Relaxed structures: Si0.90625Sn0.09375/Si on Si0.5Ge0.5(001)

Each layer is strained to the substrate's lattice, and an alloy is one quasirandom cell.

A superlattice of the two layers (Si93Sn3), relaxed in r2SCAN:
96
Lattice="7.8362 0 0 0 7.8362 0 0 0 32.6202" pbc="T T T"
Si 7.819 0 0.724
Si 3.926 3.915 0.734
Si 7.83 3.911 0.744
Si 3.936 7.832 0.713
Si 1.965 0.002 2.018
Si 1.965 3.908 2.074
Si 5.872 3.917 2.103
Si 5.872 7.829 2.098
Si 1.973 1.923 3.392
Si 5.866 1.954 3.449
Si 1.961 5.904 3.365
Si 5.875 5.873 3.465
Si 0.028 1.93 4.737
Si 3.892 1.931 4.797
Si 0.053 5.892 4.754
Si 3.864 5.891 4.763
Si 0.142 3.897 6.026
Si 0.03 0.006 6.131
Si 3.772 3.927 6.077
Si 3.893 7.81 6.179
Si 1.931 3.893 7.549
Sn 5.898 3.997 7.452
Si 5.905 7.761 7.453
Si 1.937 0.017 7.559
Si 1.846 5.876 8.857
Si 1.95 1.955 8.98
Si 6.009 6.003 8.96
Sn 5.866 1.85 9.093
Si 0.039 5.908 10.372
Sn 3.899 5.902 10.371
Si 0.14 1.949 10.488
Si 3.763 1.943 10.503
Si 0.027 3.945 11.763
Si 0.057 7.826 11.806
Si 3.864 0.091 11.916
Si 3.891 3.835 11.871
Si 5.9 0.025 13.142
Si 5.899 3.9 13.136
Si 1.935 3.933 13.192
Si 1.935 7.831 13.246
Si 1.928 1.975 14.547
Si 5.908 1.964 14.517
Si 5.878 5.879 14.477
Si 1.955 5.869 14.558
Si 3.925 1.967 15.847
Si 7.829 1.967 15.901
Si 3.934 5.875 15.86
Si 7.817 5.875 15.868
Si 3.925 0.005 17.198
Si 3.929 3.918 17.208
Si 7.824 3.928 17.229
Si 7.828 7.832 17.22
Si 1.963 7.834 18.548
Si 5.872 0.002 18.562
Si 1.963 3.924 18.552
Si 5.871 3.92 18.572
Si 1.96 1.96 19.894
Si 5.875 1.959 19.909
Si 1.964 5.88 19.901
Si 5.871 5.881 19.909
Si 0.002 1.959 21.245
Si 3.915 1.959 21.248
Si 0.001 5.879 21.244
Si 3.916 5.879 21.254
Si 0.001 0.001 22.591
Si 3.916 0.002 22.595
Si 0.001 3.919 22.59
Si 3.917 3.918 22.594
Si 1.958 0 23.937
Si 5.878 0.001 23.936
Si 1.958 3.918 23.937
Si 5.878 3.917 23.936
Si 1.958 1.958 25.281
Si 5.878 1.959 25.282
Si 1.959 5.878 25.28
Si 5.877 5.877 25.281
Si 0.001 1.957 26.626
Si 3.917 1.957 26.626
Si 0.002 5.877 26.625
Si 3.917 5.877 26.625
Si 0.003 3.917 27.968
Si 3.915 3.917 27.969
Si 0.002 7.835 27.972
Si 3.917 7.834 27.973
Si 1.958 3.916 29.319
Si 5.878 3.917 29.305
Si 1.958 7.834 29.322
Si 5.878 7.833 29.314
Si 5.878 1.962 30.649
Si 1.959 1.958 30.668
Si 1.958 5.873 30.667
Si 5.88 5.869 30.653
Si 3.929 1.961 32.001
Si 7.826 1.96 32.005
Si 3.926 5.869 32
Si 7.829 5.869 32.01
